Relaxed structures: I41/amd Sn(101) on Pm-3m HfRu(110)

3 cells of Sn(101) on 4 of HfRu(110), with [10-1] along [001]; the film is strained by +4.0% and −3.2% in the plane and +0.7% along its normal. The learned potential PET-MAD placed the film on the substrate, for up to three pairs of terminations. DFT then relaxed up to 6 Å on each side of the interface, with the rest of the substrate held and the rest of the film rigid, and the same atoms of each slab alone.

The interface (Hf24Ru24Sn30), relaxed in r2SCAN+rVV10:
78
Lattice="-6.4389 0 0 -3.2194 -9.1059 0 0 0 38.4" pbc="T T F"
Hf -6.434 -6.831 6.608
Hf -3.214 -6.831 6.608
Hf -6.434 -2.278 6.608
Hf -3.214 -2.278 6.608
Ru -8.043 -4.561 6.831
Ru -4.824 -4.561 6.831
Ru -4.824 -0.008 6.831
Ru -1.604 -0.008 6.831
Ru -8.048 -6.832 8.948
Ru -4.829 -6.832 8.948
Hf -6.435 -4.554 8.899
Hf -3.216 -4.554 8.899
Ru -4.829 -2.279 8.948
Ru -1.609 -2.279 8.948
Hf -6.435 -0.002 8.899
Hf -3.216 -0.002 8.899
Hf -6.439 -6.829 11.234
Hf -3.219 -6.829 11.234
Ru -4.829 -4.553 11.234
Ru -1.61 -4.553 11.234
Hf -6.439 -2.276 11.234
Hf -3.219 -2.276 11.234
Ru -4.829 0 11.234
Ru -1.61 0 11.234
Ru -8.052 -6.829 13.504
Ru -4.832 -6.829 13.505
Hf -6.443 -4.545 13.498
Hf -3.224 -4.546 13.498
Ru -4.832 -2.276 13.505
Ru -1.613 -2.276 13.506
Hf -6.44 -0.006 13.498
Hf -3.221 -0.007 13.498
Ru -8.056 -9.104 15.785
Hf -6.441 -6.83 15.765
Hf -3.222 -6.827 15.77
Ru -4.835 -4.552 15.787
Ru -1.616 -4.553 15.786
Hf -6.446 -2.274 15.806
Hf -3.226 -2.276 15.806
Ru -1.615 0.001 15.785
Ru -8.046 -6.828 18
Ru -4.827 -6.83 17.998
Ru -4.844 -2.279 18.012
Ru -1.623 -2.274 18.011
Hf -6.455 -4.549 18.065
Hf -3.232 -4.542 18.081
Hf -3.236 -0.005 18.068
Hf -0.013 -0.004 18.078
Sn -6.406 -6.835 20.305
Sn -3.196 -6.814 20.302
Sn -4.845 -3.741 20.529
Sn -1.615 -0.8 20.528
Sn -1.579 -3.77 20.553
Sn -4.819 -0.775 20.553
Sn -6.01 -6.832 23.436
Sn -2.614 -6.837 23.354
Sn -5.339 -3.852 23.515
Sn -2.291 -3.78 23.472
Sn -5.512 -0.773 23.475
Sn -2.108 -0.718 23.511
Sn -4.131 -6.831 26.095
Sn -7.35 -3.796 26.095
Sn -4.131 -0.761 26.095
Sn -7.558 -6.832 26.54
Sn -4.338 -3.797 26.54
Sn -1.119 -0.762 26.54
Sn -5.732 -6.836 29.082
Sn -2.512 -3.801 29.082
Sn -5.731 -0.765 29.082
Sn -2.651 -6.837 29.246
Sn -5.871 -3.801 29.246
Sn -2.651 -0.766 29.246
Sn -7.367 -6.827 31.771
Sn -4.147 -3.791 31.771
Sn -0.928 -0.756 31.771
Sn -4.233 -6.826 31.924
Sn -7.452 -3.791 31.924
Sn -4.233 -0.755 31.924

The strained slab of I41/amd Sn(101) alone (Sn30), relaxed in r2SCAN+rVV10:
30
Lattice="-6.4389 0 0 -3.2194 -9.1059 0 0 0 25.6" pbc="T T F"
Sn -7.297 -6.823 7.328
Sn -4.078 -3.788 7.329
Sn -0.858 -0.752 7.329
Sn -4.268 -6.83 7.44
Sn -7.488 -3.795 7.44
Sn -4.268 -0.76 7.44
Sn -2.509 -6.785 9.933
Sn -5.728 -3.749 9.933
Sn -2.509 -0.714 9.933
Sn -5.885 -6.801 10.126
Sn -2.666 -3.766 10.126
Sn -5.885 -0.731 10.126
Sn -4.039 -6.818 12.574
Sn -7.258 -3.782 12.574
Sn -4.039 -0.747 12.574
Sn -7.466 -6.819 13.019
Sn -4.246 -3.784 13.019
Sn -1.027 -0.748 13.019
Sn -5.639 -6.822 15.561
Sn -2.42 -3.787 15.561
Sn -5.639 -0.752 15.561
Sn -2.559 -6.823 15.725
Sn -5.779 -3.788 15.725
Sn -2.559 -0.752 15.725
Sn -7.275 -6.813 18.25
Sn -4.055 -3.778 18.25
Sn -0.836 -0.742 18.25
Sn -4.141 -6.812 18.403
Sn -7.36 -3.777 18.403
Sn -4.141 -0.742 18.403
